Relaxed structures from a DFT study of Zn substituting for Si at the (110) twin boundary in MnP-type NiSi

They can include metastable forms and reference structures, such as a clean host or a free molecule. Learned potentials proposed many of the starting structures, and made any amorphous part.

A slab (Ni72Si71Zn), relaxed in r2SCAN with the first 24 atoms held:
144
Lattice="5.5689 6.1081 0 -5.5689 6.1081 0 0 0 37.12" pbc="T T F"
Si -1.821 2.359 17.306
Si -1.821 8.467 17.306
Ni 0.339 1.717 17.931
Ni -2.386 4.613 17.909
Ni 3.183 4.613 17.909
Ni 0.339 7.825 17.931
Si 1.032 3.9 18.268
Si 1.032 10.008 18.268
Si -3.737 6.305 18.835
Si 1.832 6.305 18.835
Ni -0.304 5.476 19.248
Ni -3.089 8.527 19.225
Ni 2.48 8.527 19.225
Ni -0.304 11.584 19.248
Si -0.96 3.261 19.644
Si -0.96 9.369 19.644
Si -1.754 6.962 20.218
Si 3.815 6.962 20.218
Ni -2.452 4.786 20.535
Ni 3.117 4.786 20.535
Ni 0.395 1.574 20.56
Ni 0.395 7.682 20.56
Si -4.607 5.432 21.175
Si 0.962 5.431 21.175
Si -1.678 5.715 6.491
Si 3.891 5.715 6.492
Ni 0.267 0.665 6.888
Ni -2.466 3.627 6.943
Ni 3.103 3.627 6.943
Ni 0.267 6.774 6.888
Si 0.972 2.783 7.089
Si 0.973 8.891 7.088
Si -3.854 5.218 7.542
Si 1.714 5.218 7.542
Ni -3.097 7.355 8.02
Ni 2.472 7.355 8.02
Ni -0.347 4.448 8.071
Ni -0.347 10.556 8.071
Si -0.966 6.739 8.692
Si 4.603 6.739 8.692
Si -1.859 2.968 8.978
Si -1.859 9.076 8.978
Ni 0.361 2.3 9.464
Ni -2.452 5.243 9.476
Ni 3.117 5.243 9.475
Ni 0.361 8.408 9.463
Si 0.935 4.535 9.973
Si 0.935 10.643 9.973
Si -3.68 6.992 10.336
Si 1.889 6.992 10.335
Ni 2.45 3.129 10.918
Ni -0.332 6.24 10.872
Ni 5.237 6.24 10.873
Ni 2.45 9.237 10.918
Si -0.926 2.394 11.378
Si -0.926 8.502 11.378
Si -1.857 4.843 11.763
Si 3.712 4.843 11.763
Ni 0.348 4.103 12.25
Ni -2.437 7.094 12.316
Ni 3.131 7.094 12.316
Ni 0.348 10.212 12.251
Si -4.626 6.369 12.77
Si 0.942 6.369 12.77
Si 1.857 2.697 13.176
Si 1.857 8.805 13.176
Ni -0.329 1.974 13.664
Ni -3.115 4.957 13.698
Ni 2.454 4.957 13.697
Ni -0.329 8.082 13.664
Si -0.923 4.232 14.151
Si -0.923 10.34 14.151
Si -1.835 6.657 14.596
Si 3.734 6.657 14.597
Ni -5.215 5.936 15.037
Ni 0.354 5.936 15.036
Ni -2.43 2.811 15.074
Ni -2.43 8.918 15.074
Si 0.942 2.056 15.608
Si 0.942 8.164 15.608
Si -3.677 4.532 15.966
Si 1.892 4.532 15.966
Ni -0.319 3.791 16.379
Ni -0.319 9.899 16.38
Ni -3.121 6.759 16.513
Ni 2.447 6.759 16.514
Si -0.886 6.076 16.999
Si 4.683 6.076 17
Si 1.895 3.036 21.466
Si 1.901 9.141 21.472
Ni -0.346 3.725 21.953
Ni -0.336 9.827 21.962
Ni -3.108 6.863 22.104
Ni 2.466 6.858 22.121
Si -0.892 1.499 22.515
Si -0.893 7.598 22.502
Si -1.842 5.131 22.865
Si 3.737 5.126 22.855
Ni -2.432 2.906 23.439
Ni -5.217 5.883 23.411
Ni 0.355 5.884 23.404
Ni -2.436 9.007 23.427
Si 0.946 3.622 23.859
Si 0.964 9.737 23.869
Si -3.723 7.315 24.33
Si 1.87 7.311 24.359
Ni -0.325 8.047 24.744
Ni -0.341 1.934 24.775
Ni -3.112 5.062 24.802
Ni 2.456 5.062 24.769
Si -0.939 5.795 25.302
Si 4.649 5.804 25.339
Si -1.881 3.326 25.715
Si -1.837 9.463 25.668
Ni 0.326 4.065 26.105
Ni 0.378 10.212 26.125
Ni -2.434 7.208 26.202
Ni 3.138 7.177 26.297
Si 0.937 1.829 26.715
Si 0.916 7.943 26.697
Si 1.785 5.48 27.022
Si -3.679 5.497 27.141
Ni 2.453 3.263 27.57
Ni -0.362 6.196 27.574
Ni 5.296 6.228 27.627
Ni 2.449 9.353 27.639
Si -0.949 3.987 28.037
Si -0.972 10.087 27.976
Si -1.859 7.605 28.494
Si 3.845 7.695 28.586
Ni 3.135 5.546 28.765
Ni 0.285 8.412 28.838
Ni 0.399 2.363 28.906
Ni -2.464 5.368 29.071
Si 1.052 6.262 29.447
Si -4.528 6.317 29.597
Si 1.957 3.929 29.889
Si 1.527 9.979 29.946
Ni -0.472 10.876 30.002
Ni -0.18 4.593 30.051
Ni 2.309 7.906 30.13
Ni -3.133 7.899 30.229
Si -1.738 3.259 30.626
Zn -1.041 8.707 30.874

A slab (Ni72Si71Zn), relaxed in r2SCAN with the first 24 atoms held:
144
Lattice="5.5689 6.1081 0 -5.5689 6.1081 0 0 0 37.12" pbc="T T F"
Si -1.821 2.359 17.306
Si -1.821 8.467 17.306
Ni 0.339 1.717 17.931
Ni -2.386 4.613 17.909
Ni 3.183 4.613 17.909
Ni 0.339 7.825 17.931
Si 1.032 3.9 18.268
Si 1.032 10.008 18.268
Si -3.737 6.305 18.835
Si 1.832 6.305 18.835
Ni -0.304 5.476 19.248
Ni -3.089 8.527 19.225
Ni 2.48 8.527 19.225
Ni -0.304 11.584 19.248
Si -0.96 3.261 19.644
Si -0.96 9.369 19.644
Si -1.754 6.962 20.218
Si 3.815 6.962 20.218
Ni -2.452 4.786 20.535
Ni 3.117 4.786 20.535
Ni 0.395 1.574 20.56
Ni 0.395 7.682 20.56
Si -4.607 5.432 21.175
Si 0.962 5.431 21.175
Si -1.679 5.717 6.491
Si 3.89 5.717 6.491
Ni 0.267 0.667 6.888
Ni -2.467 3.629 6.942
Ni 3.102 3.629 6.942
Ni 0.267 6.775 6.888
Si 0.972 2.785 7.088
Si 0.972 8.893 7.089
Si -3.855 5.22 7.542
Si 1.714 5.22 7.543
Ni -3.097 7.357 8.02
Ni 2.472 7.357 8.02
Ni -0.347 4.45 8.071
Ni -0.347 10.558 8.071
Si -0.967 6.741 8.692
Si 4.602 6.741 8.691
Si -1.86 2.97 8.978
Si -1.86 9.078 8.978
Ni 0.361 2.301 9.463
Ni -2.452 5.245 9.476
Ni 3.117 5.245 9.476
Ni 0.361 8.41 9.464
Si 0.935 4.537 9.973
Si 0.935 10.645 9.973
Si -3.681 6.994 10.336
Si 1.888 6.994 10.336
Ni 2.45 3.131 10.918
Ni -0.332 6.242 10.873
Ni 5.237 6.242 10.872
Ni 2.45 9.239 10.918
Si -0.926 2.395 11.378
Si -0.926 8.503 11.379
Si -1.857 4.845 11.763
Si 3.712 4.845 11.763
Ni 0.348 4.105 12.251
Ni -2.438 7.096 12.316
Ni 3.131 7.096 12.316
Ni 0.348 10.213 12.251
Si -4.627 6.37 12.77
Si 0.942 6.371 12.77
Si 1.856 2.698 13.176
Si 1.856 8.806 13.176
Ni -0.329 1.975 13.664
Ni -3.116 4.959 13.697
Ni 2.454 4.959 13.698
Ni -0.329 8.083 13.665
Si -0.924 4.233 14.151
Si -0.924 10.341 14.151
Si -1.835 6.658 14.597
Si 3.734 6.658 14.596
Ni -5.215 5.937 15.036
Ni 0.354 5.937 15.037
Ni -2.43 2.811 15.074
Ni -2.431 8.919 15.074
Si 0.942 2.056 15.608
Si 0.942 8.165 15.608
Si -3.677 4.533 15.966
Si 1.891 4.533 15.966
Ni -0.319 3.791 16.38
Ni -0.319 9.899 16.379
Ni -3.122 6.759 16.514
Ni 2.447 6.76 16.513
Si -0.886 6.076 16.999
Si 4.683 6.076 16.999
Si 1.9 3.033 21.477
Si 1.896 9.145 21.466
Ni -0.333 3.717 21.973
Ni -0.348 9.832 21.952
Ni -3.103 6.86 22.117
Ni 2.46 6.867 22.099
Si -0.896 1.492 22.505
Si -0.895 7.608 22.513
Si -1.826 5.13 22.86
Si 3.717 5.128 22.865
Ni -2.433 2.901 23.432
Ni -5.211 5.888 23.392
Ni 0.352 5.887 23.404
Ni -2.437 9.013 23.441
Si 0.96 3.638 23.893
Si 0.949 9.73 23.853
Si 1.84 7.316 24.325
Si -3.698 7.309 24.36
Ni -0.32 1.944 24.753
Ni -3.104 5.054 24.766
Ni 2.445 5.065 24.816
Ni -0.344 8.045 24.768
Si 4.611 5.792 25.264
Si -0.89 5.8 25.356
Si -1.808 3.373 25.68
Si -1.892 9.432 25.722
Ni 0.307 10.166 26.084
Ni 0.391 4.092 26.197
Ni 3.132 7.223 26.19
Ni -2.421 7.177 26.282
Si 0.93 1.845 26.713
Si 0.938 7.944 26.71
Si -3.822 5.498 26.965
Si 1.934 5.478 27.182
Ni 5.178 6.191 27.497
Ni 2.461 9.383 27.537
Ni -0.24 6.231 27.635
Ni 2.48 3.229 27.656
Si -0.952 4.023 28.072
Si -0.907 10.063 28.059
Si 3.699 7.602 28.462
Si -1.705 7.668 28.583
Ni -2.525 5.554 28.706
Ni 0.216 2.24 28.867
Ni 0.443 8.412 28.945
Ni 3.193 5.377 29.089
Si -4.621 6.223 29.407
Si 1.197 6.303 29.59
Si 1.948 10.027 29.826
Ni -0.674 5.213 30.047
Ni -3.275 7.8 30.069
Ni -0.159 10.608 30.117
Zn 1.321 3.899 30.308
Ni 2.557 7.958 30.278
Si -1.14 3.11 30.546
Si -1.893 9.407 30.474

A slab (Ni72Si71Zn), relaxed in r2SCAN with the first 24 atoms held:
144
Lattice="5.5689 6.1081 0 -5.5689 6.1081 0 0 0 37.12" pbc="T T F"
Si -1.821 2.359 17.306
Si -1.821 8.467 17.306
Ni 0.339 1.717 17.931
Ni -2.386 4.613 17.909
Ni 3.183 4.613 17.909
Ni 0.339 7.825 17.931
Si 1.032 3.9 18.268
Si 1.032 10.008 18.268
Si -3.737 6.305 18.835
Si 1.832 6.305 18.835
Ni -0.304 5.476 19.248
Ni -3.089 8.527 19.225
Ni 2.48 8.527 19.225
Ni -0.304 11.584 19.248
Si -0.96 3.261 19.644
Si -0.96 9.369 19.644
Si -1.754 6.962 20.218
Si 3.815 6.962 20.218
Ni -2.452 4.786 20.535
Ni 3.117 4.786 20.535
Ni 0.395 1.574 20.56
Ni 0.395 7.682 20.56
Si -4.607 5.432 21.175
Si 0.962 5.431 21.175
Zn 3.869 5.764 6.287
Si -1.677 5.731 6.536
Ni 0.322 0.709 6.892
Ni 3.099 3.542 6.919
Ni 0.303 6.754 6.886
Ni -2.477 3.631 6.956
Si 0.982 2.8 7.105
Si 0.935 8.902 7.117
Si 1.79 5.211 7.515
Si -3.86 5.23 7.556
Ni -3.064 7.355 8.048
Ni -0.322 4.465 8.078
Ni 2.421 7.42 8.116
Ni -0.347 10.584 8.083
Si 4.576 6.748 8.615
Si -0.933 6.771 8.696
Si -1.834 2.99 8.986
Si -1.858 9.115 8.983
Ni 0.364 2.302 9.454
Ni -2.433 5.259 9.482
Ni 3.113 5.272 9.502
Ni 0.357 8.447 9.505
Si 0.946 4.545 9.971
Si 0.947 10.669 9.969
Si -3.682 7.003 10.335
Si 1.87 7.001 10.362
Ni 2.446 3.14 10.929
Ni -0.329 6.245 10.876
Ni 5.237 6.253 10.857
Ni 2.457 9.248 10.916
Si -0.915 2.396 11.373
Si -0.94 8.506 11.391
Si -1.85 4.846 11.762
Si 3.72 4.853 11.765
Ni 0.35 10.211 12.244
Ni 0.35 4.106 12.257
Ni -2.441 7.095 12.321
Ni 3.138 7.099 12.314
Si -4.632 6.365 12.764
Si 0.942 6.374 12.775
Si 1.855 2.697 13.178
Si 1.858 8.803 13.174
Ni -0.328 1.971 13.661
Ni -3.117 4.955 13.69
Ni 2.455 4.959 13.697
Ni -0.33 8.085 13.674
Si -0.924 10.343 14.146
Si -0.925 4.231 14.152
Si -1.839 6.655 14.596
Si 3.734 6.657 14.597
Ni -5.215 5.936 15.037
Ni 0.352 5.934 15.037
Ni -2.429 2.809 15.074
Ni -2.431 8.918 15.075
Si 0.941 2.055 15.607
Si 0.945 8.162 15.612
Si -3.675 4.533 15.963
Si 1.892 4.532 15.965
Ni -0.319 3.791 16.382
Ni -0.318 9.898 16.377
Ni -3.123 6.76 16.517
Ni 2.449 6.758 16.517
Si -0.887 6.076 16.999
Si 4.684 6.075 17
Si 1.897 3.035 21.467
Si 1.897 9.143 21.468
Ni -0.343 3.724 21.957
Ni -0.343 9.832 21.956
Ni -3.106 6.861 22.112
Ni 2.463 6.861 22.112
Si -0.892 1.495 22.507
Si -0.892 7.604 22.507
Si -1.838 5.13 22.864
Si 3.731 5.13 22.864
Ni -2.436 2.902 23.431
Ni -5.216 5.884 23.407
Ni 0.353 5.884 23.407
Ni -2.436 9.01 23.431
Si 0.953 3.629 23.864
Si 0.953 9.737 23.864
Si -3.719 7.316 24.341
Si 1.85 7.316 24.341
Ni -0.333 1.937 24.758
Ni -3.113 5.063 24.792
Ni 2.456 5.063 24.791
Ni -0.333 8.045 24.758
Si -0.927 5.8 25.323
Si 4.642 5.8 25.324
Si -1.861 3.34 25.686
Si -1.86 9.449 25.685
Ni 0.349 4.077 26.117
Ni 0.35 10.186 26.117
Ni -2.436 7.2 26.231
Ni 3.133 7.2 26.232
Si 0.909 1.818 26.722
Si 0.908 7.926 26.722
Si -3.727 5.488 27.082
Si 1.841 5.488 27.081
Ni 2.439 3.24 27.6
Ni -0.317 6.192 27.611
Ni 5.253 6.193 27.612
Ni 2.439 9.348 27.6
Si -0.971 3.977 27.994
Si -0.971 10.085 27.994
Si -1.796 7.629 28.52
Si 3.773 7.629 28.521
Ni 0.311 2.351 28.911
Ni -2.43 5.446 28.913
Ni 3.138 5.447 28.911
Ni 0.31 8.459 28.911
Si -4.501 6.298 29.512
Si 1.066 6.298 29.512
Si 1.749 3.907 29.875
Si 1.749 10.015 29.876
Ni -0.297 4.687 30.009
Ni -0.298 10.797 30.007
Ni -3.199 7.908 30.161
Ni 2.369 7.907 30.16
Si -1.513 3.049 30.623
Si -1.511 9.158 30.621

A slab (Ni72Si71Zn), relaxed in r2SCAN with the first 24 atoms held:
144
Lattice="5.5689 6.1081 0 -5.5689 6.1081 0 0 0 37.12" pbc="T T F"
Si -1.821 2.359 17.306
Si -1.821 8.467 17.306
Ni 0.339 1.717 17.931
Ni -2.386 4.613 17.909
Ni 3.183 4.613 17.909
Ni 0.339 7.825 17.931
Si 1.032 3.9 18.268
Si 1.032 10.008 18.268
Si -3.737 6.305 18.835
Si 1.832 6.305 18.835
Ni -0.304 5.476 19.248
Ni -3.089 8.527 19.225
Ni 2.48 8.527 19.225
Ni -0.304 11.584 19.248
Si -0.96 3.261 19.644
Si -0.96 9.369 19.644
Si -1.754 6.962 20.218
Si 3.815 6.962 20.218
Ni -2.452 4.786 20.535
Ni 3.117 4.786 20.535
Ni 0.395 1.574 20.56
Ni 0.395 7.682 20.56
Si -4.607 5.432 21.175
Si 0.962 5.431 21.175
Si -1.703 5.744 6.586
Ni 0.351 0.815 6.944
Ni 0.296 6.77 6.893
Ni 3.198 3.618 6.979
Ni -2.518 3.658 6.979
Si 1.115 2.885 7.126
Si 0.868 8.948 7.13
Si -3.91 5.253 7.545
Si 1.867 5.296 7.502
Ni -0.291 4.469 8.043
Ni -3.038 7.362 8.059
Ni 2.377 7.476 8.154
Ni -0.364 10.645 8.188
Si 4.504 6.735 8.556
Si -0.905 6.773 8.719
Si -1.817 3.003 8.973
Si -1.853 9.123 9.034
Ni 0.36 2.3 9.417
Ni -2.43 5.259 9.464
Ni 3.095 5.284 9.528
Ni 0.347 8.467 9.548
Si 0.933 4.552 9.955
Si 0.981 10.674 9.993
Si -3.676 7.014 10.332
Si 1.853 7.003 10.381
Ni 5.238 6.249 10.813
Ni 2.434 3.152 10.942
Ni -0.335 6.254 10.894
Ni 2.473 9.245 10.915
Si -0.901 2.385 11.358
Si -0.955 8.512 11.417
Si -1.848 4.847 11.757
Si 3.725 4.858 11.775
Ni 0.347 4.104 12.243
Ni 0.355 10.21 12.247
Ni -2.45 7.095 12.328
Ni 3.143 7.1 12.306
Si -4.644 6.364 12.746
Si 0.943 6.372 12.786
Si 1.846 2.698 13.183
Si 1.864 8.801 13.177
Ni -0.33 1.972 13.659
Ni -3.118 4.955 13.684
Ni 2.454 4.959 13.702
Ni -0.329 8.084 13.682
Si -0.922 4.233 14.146
Si -0.924 10.34 14.149
Si -1.839 6.651 14.601
Si 3.733 6.661 14.591
Ni -5.216 5.935 15.03
Ni 0.352 5.936 15.044
Ni -2.428 2.814 15.078
Ni -2.432 8.916 15.076
Si 0.938 2.054 15.605
Si 0.948 8.163 15.615
Si -3.677 4.536 15.962
Si 1.891 4.53 15.967
Ni -0.319 3.791 16.381
Ni -0.317 9.898 16.376
Ni -3.126 6.76 16.517
Ni 2.451 6.756 16.514
Si -0.89 6.078 17.002
Si 4.686 6.075 16.997
Si 1.899 3.034 21.469
Si 1.892 9.146 21.46
Ni -0.338 3.724 21.957
Ni -0.345 9.834 21.953
Ni -3.104 6.861 22.117
Ni 2.463 6.86 22.108
Si -0.889 1.492 22.503
Si -0.891 7.606 22.511
Si -1.836 5.13 22.861
Si 3.728 5.13 22.866
Ni -2.433 2.906 23.413
Ni -5.213 5.885 23.411
Ni 0.35 5.883 23.414
Ni -2.433 9.012 23.437
Si 0.963 3.63 23.864
Si 0.952 9.733 23.856
Si 1.844 7.324 24.329
Si -3.706 7.314 24.352
Ni -0.322 1.937 24.749
Ni -3.111 5.06 24.788
Ni 2.456 5.066 24.798
Ni -0.34 8.046 24.765
Si -0.921 5.81 25.34
Si 4.628 5.802 25.309
Si -1.831 3.352 25.647
Si -1.864 9.452 25.707
Ni 0.367 4.1 26.12
Ni 0.332 10.194 26.105
Ni 3.128 7.209 26.205
Ni -2.431 7.197 26.261
Si 0.912 1.845 26.724
Si 0.912 7.931 26.715
Si -3.771 5.515 27.048
Si 1.876 5.498 27.121
Ni 2.425 9.392 27.517
Ni 2.453 3.253 27.634
Ni -0.284 6.207 27.646
Ni 5.227 6.219 27.594
Si -0.979 3.988 27.992
Si -0.925 10.101 28.047
Si 3.708 7.679 28.44
Si -1.743 7.679 28.524
Ni -2.439 5.516 28.83
Ni 0.262 2.318 28.912
Ni 0.379 8.464 28.94
Ni 3.158 5.422 29
Si -4.516 6.247 29.517
Si 1.03 6.269 29.605
Si 1.973 9.946 29.845
Si 1.67 3.879 29.873
Ni -0.384 4.656 30.035
Ni -3.21 7.906 30.113
Ni -0.157 10.639 30.126
Ni 2.451 7.789 30.228
Si -1.554 9.15 30.704
Si -1.368 2.882 30.821
Zn 4.427 6.496 30.959

A slab (Ni72Si71Zn), relaxed in r2SCAN with the first 24 atoms held:
144
Lattice="5.5689 6.1081 0 -5.5689 6.1081 0 0 0 37.12" pbc="T T F"
Si -1.821 2.359 17.306
Si -1.821 8.467 17.306
Ni 0.339 1.717 17.931
Ni -2.386 4.613 17.909
Ni 3.183 4.613 17.909
Ni 0.339 7.825 17.931
Si 1.032 3.9 18.268
Si 1.032 10.008 18.268
Si -3.737 6.305 18.835
Si 1.832 6.305 18.835
Ni -0.304 5.476 19.248
Ni -3.089 8.527 19.225
Ni 2.48 8.527 19.225
Ni -0.304 11.584 19.248
Si -0.96 3.261 19.644
Si -0.96 9.369 19.644
Si -1.754 6.962 20.218
Si 3.815 6.962 20.218
Ni -2.452 4.786 20.535
Ni 3.117 4.786 20.535
Ni 0.395 1.574 20.56
Ni 0.395 7.682 20.56
Si -4.607 5.432 21.175
Si 0.962 5.431 21.175
Si -1.678 5.714 6.491
Si 3.891 5.714 6.491
Ni 0.268 0.664 6.888
Ni -2.466 3.626 6.942
Ni 3.103 3.626 6.942
Ni 0.268 6.772 6.888
Si 0.973 2.782 7.088
Si 0.973 8.89 7.088
Si -3.854 5.217 7.542
Si 1.715 5.217 7.542
Ni -3.097 7.354 8.02
Ni 2.473 7.354 8.02
Ni -0.346 4.447 8.071
Ni -0.346 10.555 8.071
Si -0.966 6.738 8.691
Si 4.603 6.738 8.691
Si -1.859 2.967 8.978
Si -1.859 9.075 8.978
Ni 0.361 2.299 9.463
Ni -2.451 5.242 9.475
Ni 3.117 5.242 9.476
Ni 0.361 8.407 9.463
Si 0.935 4.534 9.973
Si 0.935 10.642 9.973
Si -3.68 6.991 10.335
Si 1.889 6.992 10.335
Ni 2.45 3.128 10.918
Ni -0.331 6.24 10.872
Ni 5.237 6.239 10.872
Ni 2.45 9.236 10.918
Si -0.925 2.393 11.378
Si -0.926 8.501 11.378
Si -1.857 4.842 11.762
Si 3.712 4.842 11.763
Ni 0.348 4.103 12.25
Ni -2.437 7.093 12.316
Ni 3.132 7.093 12.316
Ni 0.348 10.211 12.251
Si -4.627 6.368 12.77
Si 0.943 6.368 12.77
Si 1.857 2.696 13.176
Si 1.857 8.804 13.176
Ni -0.328 1.973 13.664
Ni -3.115 4.957 13.697
Ni 2.454 4.957 13.698
Ni -0.328 8.081 13.664
Si -0.923 4.231 14.151
Si -0.923 10.339 14.151
Si -1.835 6.656 14.596
Si 3.734 6.656 14.596
Ni -5.215 5.935 15.036
Ni 0.354 5.936 15.037
Ni -2.43 2.81 15.074
Ni -2.43 8.918 15.074
Si 0.942 2.055 15.608
Si 0.942 8.163 15.607
Si -3.677 4.532 15.965
Si 1.892 4.532 15.966
Ni -0.319 3.79 16.379
Ni -0.318 9.898 16.38
Ni -3.121 6.759 16.513
Ni 2.448 6.758 16.514
Si -0.886 6.076 17
Si 4.683 6.076 16.999
Si 1.899 3.034 21.474
Si 1.894 9.146 21.475
Ni -0.339 3.721 21.956
Ni -0.342 9.833 21.966
Ni -3.106 6.863 22.108
Ni 2.46 6.867 22.105
Si -0.899 1.495 22.505
Si -0.893 7.614 22.517
Si -1.838 5.127 22.848
Si 3.723 5.132 22.868
Ni -2.438 2.906 23.44
Ni -5.218 5.88 23.403
Ni 0.356 5.893 23.389
Ni -2.434 9.013 23.446
Si 0.961 3.637 23.864
Si 0.942 9.735 23.885
Si -3.723 7.315 24.327
Si 1.832 7.327 24.331
Ni -0.33 1.944 24.746
Ni -3.112 5.061 24.777
Ni 2.456 5.067 24.807
Ni -0.34 8.056 24.795
Si -0.935 5.787 25.266
Si 4.644 5.798 25.314
Si -1.836 3.361 25.706
Si -1.881 9.461 25.73
Ni 0.367 4.081 26.109
Ni -2.434 7.209 26.21
Ni 3.137 7.208 26.183
Ni 0.337 10.201 26.163
Si 0.937 1.804 26.684
Si 0.929 7.959 26.77
Si -3.664 5.473 27.076
Si 1.854 5.5 27.124
Ni -0.338 6.214 27.446
Ni 5.257 6.159 27.6
Ni 2.463 9.379 27.604
Ni 2.425 3.232 27.666
Si -0.844 4.003 28.059
Si -0.99 10.098 28.072
Si 3.661 7.628 28.369
Si -1.706 7.628 28.508
Ni 0.306 2.131 28.855
Ni -2.312 5.459 28.925
Ni 0.356 8.54 29.008
Ni 3.039 5.348 29.078
Si -4.381 6.183 29.464
Zn 0.622 6.135 29.709
Si 1.452 3.772 29.886
Si 1.936 9.922 30.04
Ni -1.424 3.251 30.089
Ni -3.18 7.886 30.119
Ni -0.263 10.831 30.138
Ni 2.403 7.677 30.168
Si 4.488 6.84 30.52
Si -1.514 9.151 30.581
